Relaxed crystal structures

Sc2SbTe5 (I4/mmm), relaxed in r2SCAN+rVV10:
{"group": "I4/mmm", "cell": {"a": 4.291, "c": 25.337}, "sites": [["Sc", "4e", 0, 0, 0.3778], ["Sb", "2a", 0, 0, 0], ["Te", "2b", 0, 0, 0.5], ["Te", "4e", 0, 0, 0.1193], ["Te", "4e", 0, 0, 0.2639]]}

Sc2SbTe5 (P3m1), relaxed in r2SCAN+rVV10:
{"group": "P3m1", "cell": {"a": 4.137, "c": 16.749}, "sites": [["Te", "1a", 0, 0, 0], ["Sb", "1b", "1/3", "2/3", 0.1033], ["Te", "1c", "2/3", "1/3", 0.2316], ["Sc", "1a", 0, 0, 0.3411], ["Te", "1b", "1/3", "2/3", 0.4331], ["Te", "1c", "2/3", "1/3", 0.6208], ["Sc", "1a", 0, 0, 0.7185], ["Te", "1b", "1/3", "2/3", 0.8174]]}

Sc2SbTe5 (P1), relaxed in r2SCAN+rVV10:
{"group": "P1", "cell": {"a": 7.218, "b": 7.306, "c": 27.253, "alpha": 90.51, "beta": 90.01, "gamma": 119.32}, "sites": [["Sc", "1a", 0, 0, 0], ["Sc", "1a", 0.0008, 0.6608, 0.1209], ["Sc", "1a", 0.0139, 0.6756, 0.485], ["Sc", "1a", 0.0171, 0.0187, 0.3642], ["Sc", "1a", 0.3298, 0.6578, 0], ["Sc", "1a", 0.344, 0.6729, 0.3642], ["Sc", "1a", 0.346, 0.0149, 0.2424], ["Sc", "1a", 0.6718, 0.6657, 0.2426], ["Sc", "1a", 0.674, 0.0083, 0.1207], ["Sc", "1a", 0.6886, 0.0225, 0.4846], ["Sb", "1a", 0.3229, 0.9861, 0.8632], ["Sb", "1a", 0.3521, 0.9991, 0.6209], ["Sb", "1a", 0.658, 0.6573, 0.8631], ["Sb", "1a", 0.6734, 0.6762, 0.6222], ["Sb", "1a", 0.9918, 0.3225, 0.8632], ["Te", "1a", 0.0002, 0.3318, 0.0598], ["Te", "1a", 0.0066, 0.6718, 0.9378], ["Te", "1a", 0.0129, 0.6747, 0.6827], ["Te", "1a", 0.0187, 0.3484, 0.4247], ["Te", "1a", 0.0205, 0.6923, 0.303], ["Te", "1a", 0.0215, 0.345, 0.6254], ["Te", "1a", 0.3197, 0.6502, 0.8015], ["Te", "1a", 0.3248, 0.3255, 0.9386], ["Te", "1a", 0.3273, 0.9857, 0.0601], ["Te", "1a", 0.3408, 0.0019, 0.4253], ["Te", "1a", 0.3406, 0.3323, 0.6875], ["Te", "1a", 0.3439, 0.3431, 0.3031], ["Te", "1a", 0.3485, 0.6872, 0.1815], ["Te", "1a", 0.3607, 0.6974, 0.5434], ["Te", "1a", 0.6396, 0.9649, 0.6904], ["Te", "1a", 0.6579, 0.3207, 0.7979], ["Te", "1a", 0.6598, 0.9807, 0.9382], ["Te", "1a", 0.6697, 0.9937, 0.3033], ["Te", "1a", 0.6738, 0.3374, 0.1816], ["Te", "1a", 0.6744, 0.6774, 0.06], ["Te", "1a", 0.69, 0.6926, 0.4245], ["Te", "1a", 0.6949, 0.3469, 0.5476], ["Te", "1a", 0.9889, 0.9866, 0.8011], ["Te", "1a", 0.9974, 0.9876, 0.1817], ["Te", "1a", 0.9987, 0.9961, 0.5498]]}

Sc5Sb3Te12 (C2/m), no spin, relaxed in r2SCAN+rVV10:
{"group": "C2/m", "cell": {"a": 7.222, "b": 12.674, "c": 27.29, "beta": 90.27}, "sites": [["Sc", "4g", 0, 0.1632, 0], ["Sc", "8j", 0.1663, 0.3364, 0.8783], ["Sc", "8j", 0.1665, 0.3354, 0.2425], ["Sb", "4i", 0.4989, 0, 0.3796], ["Sb", "8j", 0.0017, 0.1678, 0.621], ["Te", "4i", 0.1675, 0, 0.0607], ["Te", "4i", 0.1679, 0, 0.444], ["Te", "4i", 0.1705, 0, 0.6964], ["Te", "4i", 0.499, 0, 0.1825], ["Te", "8j", 0.0002, 0.1721, 0.8177], ["Te", "8j", 0.163, 0.3281, 0.6957], ["Te", "8j", 0.1658, 0.3333, 0.4412], ["Te", "8j", 0.1666, 0.3261, 0.0608]]}

Sc2SbTe5 (C2/m), relaxed in r2SCAN+rVV10:
{"group": "C2/m", "cell": {"a": 18.516, "b": 4.156, "c": 14.207, "beta": 112.12}, "sites": [["Sc", "4i", 0.3402, 0, 0.1054], ["Sc", "4i", 0.0256, 0, 0.3122], ["Sb", "4i", 0.6849, 0, 0.2284], ["Te", "4i", 0.5637, 0, 0.4715], ["Te", "4i", 0.1984, 0, 0.3769], ["Te", "4i", 0.8574, 0, 0.2567], ["Te", "4i", 0.1722, 0, 0.0471], ["Te", "4i", 0.5102, 0, 0.1598]]}

Sc2SbTe5 (Pm), relaxed in r2SCAN+rVV10:
{"group": "Pm", "cell": {"a": 7.246, "b": 12.485, "c": 27.629, "beta": 88.73}, "sites": [["Sc", "1a", 0, 0, 0], ["Sc", "1b", 0.5027, 0.5, 0.0005], ["Sc", "2c", 0.5006, 0.1648, 0.0002], ["Te", "1a", 0.3245, 0, 0.0602], ["Te", "2c", 0.3337, 0.3353, 0.0613], ["Te", "1b", 0.8364, 0.5, 0.0605], ["Te", "2c", 0.827, 0.1663, 0.0597], ["Sc", "1a", 0.6542, 0, 0.1197], ["Sc", "2c", 0.6613, 0.3368, 0.1213], ["Sc", "1b", 0.1608, 0.5, 0.122], ["Te", "1a", -0.0168, 0, 0.1777], ["Te", "2c", -0.0135, 0.3354, 0.1823], ["Te", "1b", 0.4875, 0.5, 0.1833], ["Te", "2c", 0.4867, 0.1691, 0.1798], ["Sc", "1a", 0.3111, 0, 0.2368], ["Sc", "1b", 0.8196, 0.5, 0.2444], ["Sc", "2c", 0.8118, 0.1619, 0.2396], ["Te", "1a", 0.6245, 0, 0.2971], ["Te", "2c", 0.6556, 0.3307, 0.3062], ["Te", "1b", 0.1604, 0.5, 0.3023], ["Te", "2c", 0.1427, 0.162, 0.2986], ["Te", "1a", 0.0171, 0, 0.3711], ["Sb", "2c", -0.0228, 0.336, 0.3687], ["Te", "1b", 0.4687, 0.5, 0.3843], ["Sb", "2c", 0.4916, 0.153, 0.3981], ["Te", "1a", 0.3711, 0, 0.47], ["Te", "2c", 0.3135, 0.334, 0.4468], ["Te", "1b", 0.8207, 0.5, 0.4358], ["Te", "2c", 0.8449, 0.1661, 0.4401], ["Te", "1a", 0.6756, 0, 0.9397], ["Te", "2c", 0.6703, 0.3346, 0.9393], ["Te", "1b", 0.1693, 0.5, 0.9402], ["Te", "2c", 0.1747, 0.1663, 0.9403], ["Sc", "1a", 0.3458, 0, 0.8801], ["Sc", "2c", 0.3435, 0.3363, 0.8794], ["Sc", "1b", 0.8434, 0.5, 0.8796], ["Te", "1a", 0.0151, 0, 0.821], ["Te", "2c", 0.0172, 0.3353, 0.8189], ["Te", "1b", 0.5197, 0.5, 0.8181], ["Te", "2c", 0.513, 0.1673, 0.8194], ["Sc", "1a", 0.6912, 0, 0.7614], ["Sc", "1b", 0.1882, 0.5, 0.758], ["Sc", "2c", 0.1859, 0.1646, 0.7602], ["Te", "1a", 0.3671, 0, 0.7002], ["Te", "2c", 0.3565, 0.3314, 0.6973], ["Te", "1b", 0.8601, 0.5, 0.6977], ["Te", "2c", 0.8592, 0.1622, 0.6998], ["Sb", "1a", 0.0194, 0, 0.6268], ["Sb", "2c", 0.0358, 0.3394, 0.631], ["Sb", "1b", 0.537, 0.5, 0.6177], ["Sb", "2c", 0.5285, 0.1684, 0.6142], ["Te", "1a", 0.7192, 0, 0.5574], ["Te", "2c", 0.7058, 0.3349, 0.5577], ["Te", "1b", 0.1912, 0.5, 0.5642], ["Te", "2c", 0.1988, 0.1705, 0.5593]]}

Sc2SbTe5 (P-3m1), relaxed in r2SCAN+rVV10:
{"group": "P-3m1", "cell": {"a": 4.185, "c": 99.014}, "sites": [["Te", "1a", 0, 0, 0], ["Te", "2d", "1/3", "2/3", 0.0184], ["Te", "2d", "2/3", "1/3", 0.049], ["Sb", "2c", 0, 0, 0.0662], ["Te", "2d", "1/3", "2/3", 0.0872], ["Sc", "2d", "2/3", "1/3", 0.106], ["Te", "2c", 0, 0, 0.1211], ["Te", "2d", "1/3", "2/3", 0.1545], ["Sc", "2d", "2/3", "1/3", 0.1695], ["Te", "2c", 0, 0, 0.1883], ["Sb", "2d", "1/3", "2/3", 0.2092], ["Te", "2d", "2/3", "1/3", 0.2264], ["Te", "2c", 0, 0, 0.2586], ["Sb", "2d", "1/3", "2/3", 0.2758], ["Te", "2d", "2/3", "1/3", 0.2967], ["Sc", "2c", 0, 0, 0.3155], ["Te", "2d", "1/3", "2/3", 0.3305], ["Te", "2d", "2/3", "1/3", 0.364], ["Sc", "2c", 0, 0, 0.3791], ["Te", "2d", "1/3", "2/3", 0.3982], ["Sc", "2d", "2/3", "1/3", 0.4172], ["Te", "2c", 0, 0, 0.4323], ["Te", "2d", "1/3", "2/3", 0.4658], ["Sc", "2d", "2/3", "1/3", 0.481], ["Te", "1b", 0, 0, 0.5]]}

Sc2SbTe5 (P2/m), relaxed in r2SCAN+rVV10:
{"group": "P2/m", "cell": {"a": 14.545, "b": 12.557, "c": 15.075, "beta": 110.54}, "sites": [["Te", "1a", 0, 0, 0], ["Te", "1d", 0.5, 0, 0], ["Sb", "1c", 0, 0, 0.5], ["Sb", "1g", 0.5, 0, 0.5], ["Sb", "2n", 0.2499, 0.5, -0.0026], ["Sb", "2n", 0.2472, 0.5, 0.4947], ["Sc", "2m", 0.2524, 0, 0.2513], ["Sc", "2m", 0.7407, 0, 0.2605], ["Sc", "4o", 0.2507, 0.342, 0.2514], ["Sc", "4o", 0.745, 0.3422, 0.2485], ["Sc", "2n", -0.0009, 0.5, 0.2494], ["Sc", "2n", 0.4982, 0.5, 0.2489], ["Sb", "4o", 0.9907, 0.1535, 0.2519], ["Sc", "4o", 0.493, 0.1614, 0.254], ["Te", "2m", 0.3675, 0, 0.1328], ["Te", "2m", 0.8519, 0, 0.1327], ["Te", "4o", 0.3724, 0.3317, 0.1345], ["Te", "4o", 0.8694, 0.3355, 0.1319], ["Te", "2n", 0.1247, 0.5, 0.1264], ["Te", "2n", 0.6193, 0.5, 0.1233], ["Te", "4o", 0.1226, 0.1627, 0.1326], ["Te", "4o", 0.6163, 0.1639, 0.1359], ["Te", "2m", 0.1294, 0, 0.3779], ["Te", "2m", 0.6203, 0, 0.3772], ["Te", "4o", 0.1258, 0.3361, 0.368], ["Te", "4o", 0.622, 0.333, 0.3645], ["Te", "2n", 0.3772, 0.5, 0.3746], ["Te", "2n", 0.8716, 0.5, 0.3717], ["Te", "4o", 0.371, 0.1684, 0.3723], ["Te", "4o", 0.8648, 0.1681, 0.3757]]}

Sc5Sb3Te12 (P2/m), no spin, relaxed in r2SCAN+rVV10:
{"group": "P2/m", "cell": {"a": 7.445, "b": 12.552, "c": 14.508, "beta": 109.33}, "sites": [["Sc", "1e", 0.5, 0.5, 0], ["Sc", "1h", 0.5, 0.5, 0.5], ["Sc", "2j", 0.5, 0.1644, 0], ["Sc", "2m", 0.4915, 0, 0.7569], ["Sc", "4o", 0.4974, 0.3405, 0.2467], ["Sb", "1a", 0, 0, 0], ["Sb", "1c", 0, 0, 0.5], ["Sb", "2l", 0.5, 0.1566, 0.5], ["Sb", "2n", 0.007, 0.5, 0.2518], ["Te", "2m", 0.2489, 0, 0.3673], ["Te", "2m", 0.2531, 0, 0.8776], ["Te", "2n", 0.2513, 0.5, 0.1224], ["Te", "2n", 0.2577, 0.5, 0.6278], ["Te", "4o", 0.2575, 0.1651, 0.6324], ["Te", "4o", 0.2606, 0.3362, 0.3733], ["Te", "4o", 0.2623, 0.166, 0.1256], ["Te", "4o", 0.2654, 0.333, 0.8774]]}

Sc2SbTe5 (P2/m), relaxed in r2SCAN+rVV10:
{"group": "P2/m", "cell": {"a": 7.252, "b": 12.495, "c": 27.5, "beta": 89.37}, "sites": [["Sc", "1a", 0, 0, 0], ["Sc", "1e", 0.5, 0.5, 0], ["Sc", "2j", 0.5, 0.1648, 0], ["Te", "2m", 0.3272, 0, 0.0605], ["Te", "4o", 0.3343, 0.335, 0.0612], ["Te", "2n", 0.8361, 0.5, 0.0604], ["Te", "4o", 0.8285, 0.1663, 0.0599], ["Sc", "2m", 0.66, 0, 0.1202], ["Sc", "4o", 0.6639, 0.3368, 0.1214], ["Sc", "2n", 0.1642, 0.5, 0.1217], ["Te", "2m", 0.9925, 0, 0.1788], ["Te", "4o", 0.9918, 0.3354, 0.1826], ["Te", "2n", 0.4912, 0.5, 0.1832], ["Te", "4o", 0.4947, 0.1684, 0.1808], ["Sc", "2m", 0.3227, 0, 0.2382], ["Sc", "2n", 0.8249, 0.5, 0.2444], ["Sc", "4o", 0.8235, 0.1628, 0.2406], ["Te", "2m", 0.6423, 0, 0.2989], ["Te", "4o", 0.6628, 0.3293, 0.306], ["Te", "2n", 0.1621, 0.5, 0.3021], ["Te", "4o", 0.1558, 0.1606, 0.3012], ["Te", "2m", 0.0267, 0, 0.3755], ["Sb", "4o", 0.9937, 0.3396, 0.3699], ["Sb", "2n", 0.4926, 0.5, 0.3838], ["Sb", "4o", 0.507, 0.163, 0.3927], ["Te", "2m", 0.3577, 0, 0.4622], ["Te", "4o", 0.3263, 0.3347, 0.4445], ["Te", "2n", 0.8377, 0.5, 0.4377], ["Te", "4o", 0.8489, 0.169, 0.4416]]}

Sc2SbTe5 (C2/m), relaxed in r2SCAN+rVV10:
{"group": "C2/m", "cell": {"a": 18.062, "b": 4.185, "c": 14.113, "beta": 108.96}, "sites": [["Sc", "4i", 0.3418, 0, 0.1067], ["Sb", "4i", 0.0421, 0, 0.3284], ["Sc", "4i", 0.681, 0, 0.2051], ["Te", "4i", 0.5751, 0, 0.4948], ["Te", "4i", 0.2044, 0, 0.3557], ["Te", "4i", 0.8479, 0, 0.2479], ["Te", "4i", 0.1685, 0, 0.0486], ["Te", "4i", 0.5126, 0, 0.1591]]}

Sc2InTe5 (C2/m), no spin, relaxed in r2SCAN+rVV10:
{"group": "C2/m", "cell": {"a": 18.213, "b": 4.147, "c": 13.872, "beta": 110.62}, "sites": [["Sc", "4i", 0.3435, 0, 0.1078], ["In", "4i", 0.0447, 0, 0.3203], ["Sc", "4i", 0.6894, 0, 0.217], ["Te", "4i", 0.5688, 0, 0.4817], ["Te", "4i", 0.212, 0, 0.3652], ["Te", "4i", 0.8568, 0, 0.2565], ["Te", "4i", 0.1706, 0, 0.0517], ["Te", "4i", 0.5144, 0, 0.1585]]}

Sc2InTe5 (C2/m), no spin, relaxed in r2SCAN+rVV10:
{"group": "C2/m", "cell": {"a": 18.464, "b": 4.113, "c": 13.983, "beta": 110.91}, "sites": [["Sc", "4i", 0.3465, 0, 0.1056], ["Sc", "4i", 0.0258, 0, 0.3062], ["In", "4i", 0.6875, 0, 0.2289], ["Te", "4i", 0.5639, 0, 0.4699], ["Te", "4i", 0.1955, 0, 0.3724], ["Te", "4i", 0.8592, 0, 0.2561], ["Te", "4i", 0.1777, 0, 0.0574], ["Te", "4i", 0.5112, 0, 0.1511]]}

Sc2SbTe5 (C2/m), relaxed in r2SCAN+rVV10:
{"group": "C2/m", "cell": {"a": 20.733, "b": 4.149, "c": 12.636, "beta": 112.61}, "sites": [["Sc", "4i", 0.1179, 0, 0.2092], ["Sc", "4i", 0.2241, 0, 0.8489], ["Sb", "4i", 0.3476, 0, 0.4698], ["Te", "4i", 0.0589, 0, 0.3952], ["Te", "4i", 0.1716, 0, 0.0296], ["Te", "4i", 0.2812, 0, 0.6711], ["Te", "4i", 0.3796, 0, 0.271], ["Te", "4i", 0.4896, 0, 0.8845]]}
